Relaxed structures: Pnnm OsSb2(110) on Ia-3 La2O3(110)

3 cells of OsSb2(110) on 1 of La2O3(110), with [1-1-1] along [1-1-1]; the film is strained by +3.3% and +1.4% in the plane and −0.9% along its normal. The learned potential PET-MAD placed the film on the substrate, for up to three pairs of terminations. DFT then relaxed up to 6 Å on each side of the interface, with the rest of the substrate held and the rest of the film rigid, and the same atoms of each slab alone.

The interface (40 La, 60 O, 30 Os and 60 Sb atoms), relaxed in r2SCAN+rVV10:
190
Lattice="9.8162 0 0 -3.2721 9.2548 0 0 0 56" pbc="T T F"
La 4.711 0.272 7.416
O 4.1 2.507 7.428
O 0.89 4.561 7.359
La 1.665 2.4 7.647
O 7.115 6.402 7.56
La 4.948 6.988 7.621
O 2.652 7.501 7.639
La -1.365 4.477 7.806
O -0.659 2.122 7.897
O 2.568 0.045 7.971
La 1.816 5.771 9.136
O 4.325 5.663 9.343
O 5.628 8.332 9.303
O 5.627 0.937 9.389
La -1.796 7.83 9.426
La 4.753 3.272 9.523
O 7.13 3.611 9.618
O -0.551 5.779 9.62
La 8.031 1.32 9.734
O 2.262 3.368 9.668
O -0.788 9.168 11.218
O 2.236 6.903 11.283
La 4.723 7.082 11.315
O -0.532 2.456 11.441
La 4.898 0.006 11.52
La -1.616 4.638 11.521
O 7.094 6.813 11.571
La 1.826 2.185 11.731
O 4.312 2.358 11.73
O 7.343 0.053 11.813
O 7.095 3.458 13.343
La -1.45 7.966 13.272
O -0.551 5.642 13.432
O 4.314 5.945 13.358
La 8.367 1.421 13.5
La 1.822 6.048 13.5
O 2.231 3.675 13.568
O 0.895 8.362 13.643
O 0.895 0.901 13.658
La 4.722 3.602 13.729
O 4.167 9.246 15.204
La 7.994 4.759 15.276
O -2.488 7.166 15.293
O 4.056 2.019 15.415
La 1.636 2.314 15.504
La 4.908 6.941 15.504
O -0.784 2.609 15.594
O 2.488 6.716 15.715
La 1.822 9.123 15.732
O 5.649 4.636 15.804
La 8.367 1.025 17.279
O 1.041 0.953 17.44
O 2.377 3.726 17.35
O -0.895 5.52 17.365
La 4.722 3.207 17.508
La -1.823 7.834 17.508
O 0.551 8.241 17.576
O 5.993 1.169 17.665
La 1.45 5.916 17.736
O 5.503 7.937 17.651
O 5.76 4.558 19.211
O 8.775 2.271 19.301
La 1.45 2.446 19.283
O 2.721 7.071 19.422
La 4.908 0 19.512
La -1.636 4.627 19.512
O 3.823 2.184 19.601
La 5.095 6.809 19.74
O -2.231 6.984 19.722
O 0.784 4.697 19.812
La 5.098 3.357 21.296
O 0.546 8.057 21.347
O 5.999 1.021 21.416
O 1.058 1.343 21.399
La 1.839 6.037 21.518
O 5.53 8.336 21.538
La 8.355 1.444 21.552
O 4.163 5.559 21.63
O 7.465 3.77 21.693
La -1.824 8.245 21.708
La 4.731 0.122 23.284
O 4.028 2.51 23.277
O 1.039 4.633 23.379
La 1.659 2.291 23.538
O 7.368 6.7 23.494
La 4.89 7.032 23.519
O 2.479 7.238 23.626
O -0.723 2.143 23.762
La -1.393 4.517 23.795
O -0.961 9.23 23.836
O 6.021 1.046 24.926
O 4.283 5.338 24.952
O 5.756 8.556 25.172
La 2.031 5.652 25.291
La 4.928 3.199 25.402
O 7.196 3.584 25.435
La -1.948 7.908 25.408
La 8.027 1.349 25.734
O -0.38 5.966 25.702
O 2.4 3.235 25.784
Sb 3.617 0.239 27.224
Sb 1.212 2.578 27.308
Sb -0.699 5.625 27.721
Sb 3.843 5.432 28.534
Sb 2.82 8.365 28.513
Sb 5.272 2.351 28.808
Os 1.362 4.539 29.127
Os 0.322 7.647 29.207
Os 2.635 1.544 29.312
Os 6.264 4.826 29.285
Os 7.514 1.044 29.426
Os 5.179 7.586 29.381
Sb 0.191 0.554 29.988
Sb -1.228 3.502 29.979
Sb -2.173 6.908 30.093
Sb 1.38 6.269 31.22
Sb 3.591 0.093 31.276
Sb 2.508 3.268 31.251
Sb 5.284 4.233 31.627
Sb 6.331 1.06 31.69
Sb 4.142 7.259 31.681
Sb 0.121 0.628 32.903
Sb -0.97 3.713 32.903
Sb -2.061 6.798 32.903
Os 1.473 2.841 33.665
Os 6.382 2.841 33.671
Os 0.382 5.926 33.665
Os 5.291 5.926 33.671
Os -0.709 9.011 33.665
Os 4.2 9.011 33.671
Sb 3.917 1.969 34.432
Sb 2.826 5.054 34.432
Sb 1.735 8.139 34.432
Sb 7.479 1.495 35.691
Sb 6.388 4.58 35.691
Sb 5.298 7.665 35.691
Sb 0.407 2.466 36.052
Sb -0.683 5.551 36.052
Sb -1.774 8.636 36.052
Sb 3.966 1.988 37.31
Sb 2.875 5.073 37.31
Sb 1.785 8.158 37.31
Os 1.501 1.116 38.078
Os 6.409 1.116 38.073
Os 0.411 4.201 38.078
Os 5.318 4.201 38.073
Os -0.68 7.286 38.078
Os 4.227 7.286 38.073
Sb 8.853 0.244 38.839
Sb 7.762 3.329 38.839
Sb 6.671 6.414 38.839
Sb 1.508 2.854 40.099
Sb 0.417 5.939 40.099
Sb -0.673 9.024 40.099
Sb 5.343 0.741 40.46
Sb 4.253 3.825 40.46
Sb 3.162 6.91 40.46
Sb 8.902 0.263 41.718
Sb 7.811 3.348 41.718
Sb 6.721 6.433 41.718
Os 0.438 2.475 42.48
Os 5.347 2.475 42.486
Os -0.653 5.561 42.48
Os 4.256 5.56 42.486
Os -1.744 8.645 42.48
Os 3.165 8.645 42.486
Sb 2.882 1.603 43.246
Sb 1.791 4.688 43.246
Sb 0.7 7.773 43.246
Sb 6.485 1.142 44.485
Sb 5.394 4.227 44.485
Sb 4.303 7.312 44.485
Sb -0.588 2.113 44.905
Sb -1.678 5.198 44.905
Sb -2.769 8.283 44.905
Sb 3.005 1.646 46.168
Sb 1.914 4.731 46.168
Sb 0.823 7.816 46.168
Os 5.488 0.789 46.814
Os 4.397 3.874 46.814
Os 3.306 6.959 46.814
Os 0.437 0.743 46.976
Os -0.654 3.827 46.976
Os -1.745 6.912 46.976
Sb 6.744 2.97 47.587
Sb 5.653 6.055 47.587
Sb 4.563 9.14 47.587
Sb 1.025 2.683 48.703
Sb -0.065 5.768 48.703
Sb -1.156 8.853 48.703

The strained slab of Pnnm OsSb2(110) alone (30 Os and 60 Sb atoms), relaxed in r2SCAN+rVV10:
90
Lattice="9.8162 0 0 -3.2721 9.2548 0 0 0 34.56" pbc="T T F"
Sb 0.882 2.619 6.747
Sb -0.236 5.695 6.767
Sb -1.341 8.776 6.774
Sb 5.034 2.35 7.726
Sb 3.947 5.435 7.732
Sb 2.853 8.52 7.722
Os 2.586 1.487 8.424
Os 1.5 4.567 8.424
Os 0.403 7.653 8.425
Os 7.401 1.449 8.554
Os 6.318 4.529 8.553
Os 5.226 7.621 8.552
Sb 0.038 0.584 9.218
Sb -1.047 3.662 9.216
Sb -2.142 6.748 9.219
Sb 3.626 0.114 10.479
Sb 2.538 3.199 10.48
Sb 1.446 6.285 10.479
Sb 6.377 1.085 10.873
Sb 5.29 4.171 10.873
Sb 4.198 7.258 10.872
Sb 0.143 0.618 12.118
Sb -0.947 3.703 12.118
Sb -2.038 6.788 12.118
Os 1.495 2.831 12.88
Os 6.404 2.831 12.886
Os 0.405 5.916 12.88
Os 5.314 5.916 12.886
Os -0.686 9.001 12.88
Os 4.223 9.001 12.886
Sb 3.939 1.959 13.646
Sb 2.849 5.044 13.646
Sb 1.758 8.129 13.646
Sb 7.502 1.484 14.906
Sb 6.411 4.569 14.906
Sb 5.32 7.654 14.906
Sb 0.43 2.456 15.267
Sb -0.661 5.541 15.267
Sb -1.752 8.626 15.267
Sb 3.989 1.978 16.525
Sb 2.898 5.063 16.525
Sb 1.807 8.148 16.525
Os 1.524 1.106 17.293
Os 6.431 1.106 17.288
Os 0.433 4.191 17.293
Os 5.341 4.191 17.288
Os -0.657 7.276 17.293
Os 4.25 7.276 17.288
Sb 8.875 0.234 18.054
Sb 7.785 3.318 18.054
Sb 6.694 6.403 18.054
Sb 1.531 2.844 19.314
Sb 0.44 5.929 19.314
Sb -0.651 9.014 19.314
Sb 5.366 0.73 19.675
Sb 4.275 3.815 19.675
Sb 3.185 6.9 19.675
Sb 8.925 0.252 20.933
Sb 7.834 3.337 20.933
Sb 6.743 6.422 20.933
Os 0.46 2.465 21.695
Os 5.369 2.465 21.701
Os -0.63 5.55 21.695
Os 4.279 5.55 21.701
Os -1.721 8.635 21.695
Os 3.188 8.635 21.701
Sb 2.904 1.593 22.461
Sb 1.814 4.678 22.461
Sb 0.723 7.763 22.461
Sb 6.507 1.132 23.7
Sb 5.416 4.217 23.7
Sb 4.326 7.302 23.7
Sb -0.565 2.103 24.12
Sb -1.656 5.188 24.12
Sb -2.746 8.273 24.12
Sb 3.027 1.636 25.383
Sb 1.937 4.721 25.383
Sb 0.846 7.806 25.383
Os 5.51 0.779 26.029
Os 4.42 3.864 26.029
Os 3.329 6.949 26.029
Os 0.459 0.732 26.191
Os -0.631 3.817 26.191
Os -1.722 6.902 26.191
Sb 6.767 2.96 26.802
Sb 5.676 6.045 26.802
Sb 4.585 9.13 26.802
Sb 1.048 2.673 27.918
Sb -0.043 5.758 27.918
Sb -1.134 8.843 27.918

The interface (40 La, 60 O, 30 Os and 60 Sb atoms), relaxed in r2SCAN+rVV10:
190
Lattice="9.8162 0 0 -3.2721 9.2548 0 0 0 56" pbc="T T F"
O 5.573 0.933 7.414
La 1.867 5.608 7.363
O 4.21 5.542 7.546
O 5.866 8.563 7.459
La 4.71 3.201 7.603
La -1.835 7.83 7.57
O -0.43 5.976 7.654
La 7.859 1.274 7.765
O 2.182 3.456 7.766
O 6.941 3.511 7.861
O -0.828 9.176 9.079
O 2.235 6.875 9.243
La 4.751 7.072 9.161
O -0.577 2.401 9.389
La -1.573 4.601 9.384
La 1.604 9.248 9.435
O 7.155 6.83 9.484
O 7.274 0.117 9.731
La 1.767 2.192 9.697
O 4.268 2.349 9.716
O 7.106 3.474 11.307
O 4.337 5.976 11.296
La -1.453 7.955 11.275
O -0.543 5.659 11.417
La 8.341 1.429 11.472
O 2.224 3.686 11.545
La 1.822 6.041 11.473
O 0.886 0.883 11.624
O 0.866 8.359 11.609
La 4.739 3.617 11.682
La 7.994 4.759 13.225
O -2.488 7.166 13.243
O 4.167 9.246 13.154
O 4.056 2.019 13.364
La 1.636 2.314 13.454
O -0.784 2.609 13.543
La 4.908 6.941 13.454
O 2.488 6.716 13.664
La 1.822 9.123 13.682
O 5.649 4.636 13.754
La 8.367 1.025 15.229
O 2.377 3.726 15.3
O -0.895 5.52 15.315
O 1.041 0.953 15.39
La 4.722 3.207 15.458
La -1.823 7.834 15.458
O 0.551 8.241 15.525
O 5.993 1.169 15.615
O 5.503 7.937 15.6
La 1.45 5.916 15.686
La 1.45 2.446 17.233
O 5.76 4.558 17.161
O 8.775 2.271 17.251
O 2.721 7.071 17.372
La 4.908 0 17.461
La -1.636 4.627 17.461
O 3.823 2.184 17.551
La 5.095 6.809 17.69
O -2.231 6.984 17.672
O 0.784 4.697 17.762
La 5.095 3.339 19.237
O 1.041 1.318 19.322
O 0.551 8.085 19.308
O 5.993 1.014 19.397
La 8.367 1.421 19.465
La 1.822 6.048 19.465
O 5.503 8.302 19.533
O 7.439 3.735 19.608
O 4.167 5.529 19.622
La -1.823 8.23 19.693
La 4.727 0.138 21.223
O 0.908 4.562 21.155
O 4.068 2.572 21.307
O 7.306 6.649 21.378
La 1.633 2.259 21.543
La 4.89 6.955 21.45
O 2.48 7.243 21.517
O 9.023 2.056 21.722
La -1.435 4.491 21.662
O -0.873 9.237 21.737
La 1.86 5.61 23.211
O 5.63 0.966 23.342
O 4.332 5.559 23.344
O 5.546 8.366 23.373
La 4.75 3.246 23.52
O 7.162 3.647 23.531
La -1.914 7.837 23.492
O -0.52 5.837 23.605
O 2.319 3.267 23.738
La 8.006 1.333 23.848
O 2.321 0.227 24.908
O 2.274 7.082 24.897
La 1.369 9.099 25.14
O 6.949 6.54 25.245
La 4.71 7.072 25.201
O -0.405 2.6 25.273
La -1.551 4.705 25.334
O 7.223 0.063 25.817
La 1.793 2.207 25.788
O 4.256 2.239 25.946
Sb 5.759 3.115 27.016
Sb 3.205 5.339 27.676
Sb 3.089 8.996 27.685
Sb 6.727 8.412 28.463
Sb -0.806 2.394 28.703
Sb -1.909 5.506 28.702
Os 6.551 1.841 29.182
Os 0.586 4.619 29.224
Os 5.351 4.552 29.21
Os 4.388 7.295 29.164
Os 1.495 1.294 29.285
Os -0.647 7.746 29.352
Sb 4.073 0.707 29.922
Sb 2.931 3.541 30.032
Sb 1.829 6.833 30.041
Sb 7.51 0.083 31.055
Sb 6.498 3.307 31.294
Sb 5.435 6.277 31.288
Sb -0.526 4.231 31.635
Sb 0.437 1.077 31.653
Sb -1.652 7.305 31.661
Sb 4.107 0.658 32.888
Sb 3.016 3.743 32.888
Sb 1.926 6.828 32.888
Os 0.552 2.871 33.656
Os 5.459 2.871 33.65
Os -0.539 5.955 33.656
Os 4.368 5.956 33.65
Os -1.63 9.04 33.656
Os 3.277 9.041 33.65
Sb 7.903 1.998 34.417
Sb 6.812 5.083 34.417
Sb 5.721 8.168 34.417
Sb 1.649 1.524 35.676
Sb 0.558 4.609 35.676
Sb -0.532 7.694 35.676
Sb 4.394 2.495 36.037
Sb 3.303 5.58 36.037
Sb 2.212 8.665 36.037
Sb 7.952 2.017 37.295
Sb 6.862 5.102 37.295
Sb 5.771 8.187 37.295
Os 0.579 1.145 38.058
Os 5.487 1.145 38.063
Os -0.512 4.23 38.058
Os 4.397 4.23 38.063
Os -1.603 7.315 38.058
Os 3.306 7.315 38.063
Sb 3.023 0.273 38.824
Sb 1.932 3.358 38.824
Sb 0.841 6.443 38.824
Sb 5.494 2.884 40.084
Sb 4.403 5.969 40.084
Sb 3.313 9.053 40.084
Sb 9.329 0.77 40.445
Sb 8.239 3.855 40.445
Sb 7.148 6.94 40.445
Sb 3.072 0.292 41.703
Sb 1.981 3.377 41.703
Sb 0.891 6.462 41.703
Os -0.483 2.505 42.471
Os 4.424 2.505 42.465
Os -1.574 5.59 42.471
Os 3.333 5.59 42.465
Os -2.665 8.675 42.471
Os 2.243 8.675 42.465
Sb 6.868 1.633 43.231
Sb 5.777 4.718 43.231
Sb 4.687 7.802 43.231
Sb 0.654 1.172 44.47
Sb -0.436 4.257 44.47
Sb -1.527 7.342 44.47
Sb 3.398 2.143 44.89
Sb 2.308 5.227 44.89
Sb 1.217 8.312 44.89
Sb 6.991 1.675 46.153
Sb 5.9 4.76 46.153
Sb 4.809 7.845 46.153
Os 9.474 0.819 46.799
Os 8.383 3.904 46.799
Os 7.293 6.989 46.799
Os 4.423 0.772 46.961
Os 3.332 3.857 46.961
Os 2.241 6.942 46.961
Sb 0.914 3 47.572
Sb -0.177 6.085 47.572
Sb -1.267 9.169 47.572
Sb 5.012 2.712 48.688
Sb 3.921 5.797 48.688
Sb 2.83 8.882 48.688
